Relaxed crystal structures

BiZnF6 (R-3), relaxed in r2SCAN+rVV10:
{"group": "R-3", "cell": {"a": 5.145, "c": 14.605}, "sites": [["Bi", "3a", 0, 0, 0], ["Zn", "3b", 0, 0, 0.5], ["F", "18f", 0.0164, 0.3592, 0.2471]]}

BiF4 (I4/mmm), relaxed in r2SCAN+rVV10:
{"group": "I4/mmm", "cell": {"a": 4.337, "c": 7.725}, "sites": [["Bi", "2a", 0, 0, 0], ["F", "4c", 0, 0.5, 0], ["F", "4e", 0, 0, 0.2667]]}

BiF4 (Cmce), relaxed in r2SCAN+rVV10:
{"group": "Cmce", "cell": {"a": 7.255, "b": 6.999, "c": 4.901}, "sites": [["Bi", "4a", 0, 0, 0], ["F", "8e", 0.25, 0.056, 0.25], ["F", "8f", 0, 0.196, 0.6422]]}

BiF4 (P4/nbm), relaxed in r2SCAN+rVV10:
{"group": "P4/nbm", "origin": 2, "cell": {"a": 5.246, "c": 5.032}, "sites": [["Bi", "2a", 0.25, 0.25, 0], ["F", "8m", 0.0662, 0.9338, 0.2251]]}

Bi5F (I-4m2), relaxed in r2SCAN+rVV10:
{"group": "I-4m2", "cell": {"a": 3.213, "c": 34.099}, "sites": [["Bi", "2a", 0, 0, 0], ["Bi", "4e", 0, 0, 0.0957], ["Bi", "4e", 0, 0, 0.189], ["F", "2c", 0, 0.5, 0.25]]}

Bi (Pm-3m), relaxed in r2SCAN+rVV10:
{"group": "Pm-3m", "cell": {"a": 3.233}, "sites": [["Bi", "1a", 0, 0, 0]]}

Zn2F5 (Cmmm), relaxed in r2SCAN+rVV10:
{"group": "Cmmm", "cell": {"a": 12.407, "b": 3.989, "c": 3.759}, "sites": [["Zn", "4g", 0.1521, 0, 0], ["F", "2a", 0, 0, 0], ["F", "4g", 0.3157, 0, 0], ["F", "4h", 0.1516, 0, 0.5]]}

Zn3F7 (Cmmm), relaxed in r2SCAN+rVV10:
{"group": "Cmmm", "cell": {"a": 11.286, "b": 6.087, "c": 3.764}, "sites": [["Zn", "2a", 0, 0, 0], ["Zn", "4g", 0.2792, 0, 0], ["F", "8p", 0.1341, 0.2163, 0], ["F", "2d", 0, 0, 0.5], ["F", "4h", 0.2845, 0, 0.5]]}

Zn2F5 (Immm), relaxed in r2SCAN+rVV10:
{"group": "Immm", "cell": {"a": 7.569, "b": 6.278, "c": 3.647}, "sites": [["Zn", "2a", 0, 0, 0], ["Zn", "2b", 0, 0.5, 0.5], ["F", "2c", 0.5, 0.5, 0], ["F", "4e", 0.2584, 0, 0], ["F", "4g", 0, 0.3106, 0]]}

Zn2F5 (Cmmm), relaxed in PBEsol:
{"group": "Cmmm", "cell": {"a": 12.46, "b": 4.033, "c": 3.78}, "sites": [["Zn", "4g", 0.1521, 0, 0], ["F", "2a", 0, 0, 0], ["F", "4g", 0.3144, 0, 0], ["F", "4h", 0.1502, 0, 0.5]]}

Zn3F7 (Pmmm), relaxed in PBEsol:
{"group": "Pmmm", "cell": {"a": 9.335, "b": 3.817, "c": 3.766}, "sites": [["Zn", "2i", 0.2042, 0, 0], ["Zn", "1f", 0.5, 0.5, 0], ["F", "1a", 0, 0, 0], ["F", "1b", 0.5, 0, 0], ["F", "2k", 0.2741, 0.5, 0], ["F", "2j", 0.2234, 0, 0.5], ["F", "1h", 0.5, 0.5, 0.5]]}

Zn3F7 (Pmmm), relaxed in r2SCAN+rVV10:
{"group": "Pmmm", "cell": {"a": 9.105, "b": 3.833, "c": 3.747}, "sites": [["Zn", "2i", 0.2087, 0, 0], ["Zn", "1f", 0.5, 0.5, 0], ["F", "1a", 0, 0, 0], ["F", "1b", 0.5, 0, 0], ["F", "2k", 0.2716, 0.5, 0], ["F", "2j", 0.2312, 0, 0.5], ["F", "1h", 0.5, 0.5, 0.5]]}

ZnF3 (I4/mcm), relaxed in PBEsol:
{"group": "I4/mcm", "cell": {"a": 5.304, "c": 7.624}, "sites": [["Zn", "4c", 0, 0, 0], ["F", "4a", 0, 0, 0.25], ["F", "8h", 0.202, 0.702, 0]]}

Zn3F7 (Cmmm), relaxed in PBEsol:
{"group": "Cmmm", "cell": {"a": 10.709, "b": 6.751, "c": 3.784}, "sites": [["Zn", "2a", 0, 0, 0], ["Zn", "4g", 0.3576, 0, 0], ["F", "4g", 0.181, 0, 0], ["F", "4i", 0, 0.3068, 0], ["F", "2d", 0, 0, 0.5], ["F", "4h", 0.352, 0, 0.5]]}

Zn3F7 (Cmmm), relaxed in r2SCAN+rVV10:
{"group": "Cmmm", "cell": {"a": 3.601, "b": 18.595, "c": 3.762}, "sites": [["Zn", "2a", 0, 0, 0], ["Zn", "4i", 0, 0.3288, 0], ["F", "2d", 0, 0, 0.5], ["F", "4i", 0, 0.2021, 0], ["F", "4i", 0, 0.4342, 0], ["F", "4j", 0, 0.3272, 0.5]]}

BiF4 (Cmcm), relaxed in r2SCAN+rVV10:
{"group": "Cmcm", "cell": {"a": 4.375, "b": 9.221, "c": 7.133}, "sites": [["Bi", "4c", 0, 0.0678, 0.25], ["F", "4c", 0, 0.5714, 0.25], ["F", "4c", 0, 0.2878, 0.25], ["F", "8f", 0, 0.1225, 0.5543]]}

Zn3F7 (I-4m2), relaxed in r2SCAN+rVV10:
{"group": "I-4m2", "cell": {"a": 3.844, "c": 17.697}, "sites": [["Zn", "2a", 0, 0, 0], ["Zn", "4f", 0, 0.5, 0.8569], ["F", "4f", 0, 0.5, 0.9781], ["F", "4e", 0, 0, 0.1169], ["F", "4e", 0, 0, 0.3614], ["F", "2d", 0, 0.5, 0.75]]}

BiZnF6 (P4/m), relaxed in r2SCAN+rVV10:
{"group": "P4/m", "cell": {"a": 5.64, "c": 4.207}, "sites": [["Bi", "1a", 0, 0, 0], ["Zn", "1c", 0.5, 0.5, 0], ["F", "4j", 0.321, 0.1961, 0], ["F", "1b", 0, 0, 0.5], ["F", "1d", 0.5, 0.5, 0.5]]}
